Relaxed surfaces of AcCoSi (P213)

Miller indices refer to the conventional cell with roughly a = 6.3 Å. A slab's termination, or an adsorbate's site, needn't be the most stable one. Unless it was free, the lattice is the bulk crystal's, which may come from another functional.

A (110) slab with C added as an adsorbate (8 Ac, 1 C, 8 Co and 8 Si atoms), relaxed in RPBE with the first 13 atoms held:
25
Lattice="6.3939 0 0 0 9.0424 0 0 0 24.3692" pbc="T T F"
Ac 1.103 0.104 6.796
Ac 2.261 5.235 7.514
Si 4.138 8.058 7.626
Co 0.474 2.929 7.905
Co 5.898 6.823 8.206
Si 5.411 4.605 8.441
Si 2.301 2.258 8.976
Co 2.589 8.995 9.014
Ac 5.379 1.346 9.7
Co 3.749 3.82 9.822
Si 0.922 7.602 9.788
Ac 4.141 6.785 10.718
Ac 0.944 4.518 11.151
Co 0.388 7.558 11.964
Ac 2.173 0.918 12.148
Si 4.125 3.711 12.125
Co 5.817 2.358 12.901
Si 5.431 0.029 12.977
Si 2.044 6.891 13.176
Co 2.797 4.689 13.766
Co 3.747 8.088 14.09
Si 1.088 3.209 14.231
C 3.302 6.325 14.45
Ac 5.862 5.92 14.597
Ac 4.354 2.115 15.082

A (110) slab with C added as an adsorbate (8 Ac, 1 C, 8 Co and 8 Si atoms), relaxed in RPBE with the first 13 atoms held:
25
Lattice="6.3939 0 0 0 9.0424 0 0 0 24.3692" pbc="T T F"
Ac 1.103 0.104 6.796
Ac 2.261 5.235 7.514
Si 4.138 8.058 7.626
Co 0.474 2.929 7.905
Co 5.898 6.823 8.206
Si 5.411 4.605 8.441
Si 2.301 2.258 8.976
Co 2.589 8.995 9.014
Ac 5.379 1.346 9.7
Co 3.749 3.82 9.822
Si 0.922 7.602 9.788
Ac 4.141 6.785 10.718
Ac 0.944 4.518 11.151
Si 4.156 3.631 11.997
Co 0.657 7.526 12.048
Ac 2.215 0.92 12.129
Si 5.496 9.031 12.904
Co 5.638 2.32 13.076
C 2.102 7.259 13.155
Co 3.73 7.992 13.82
Co 3.022 3.707 13.913
Si 2.998 5.878 14.099
Si 0.998 2.952 14.269
Ac 6.146 6.094 14.43
Ac 4.347 1.599 15.364

A (110) slab (8 Ac, 8 Co and 8 Si atoms), relaxed in RPBE with the first 13 atoms held:
24
Lattice="6.3939 0 0 0 9.0424 0 0 0 24.3692" pbc="T T F"
Ac 1.103 0.104 6.796
Ac 2.261 5.235 7.514
Si 4.138 8.058 7.626
Co 0.474 2.929 7.905
Co 5.898 6.823 8.206
Si 5.411 4.605 8.441
Si 2.301 2.258 8.976
Co 2.589 8.995 9.014
Ac 5.379 1.346 9.7
Co 3.749 3.82 9.822
Si 0.922 7.602 9.788
Ac 4.141 6.785 10.718
Ac 0.944 4.518 11.151
Co 0.552 7.479 12.045
Si 4.12 3.7 12.081
Ac 2.18 0.91 12.169
Co 5.787 2.305 12.852
Si 5.497 9.04 12.893
Si 2.215 6.699 13.43
Co 2.702 4.482 13.662
Co 3.679 8.367 13.977
Si 0.944 3.24 14.244
Ac 5.467 6.051 14.348
Ac 4.304 2.148 15.07
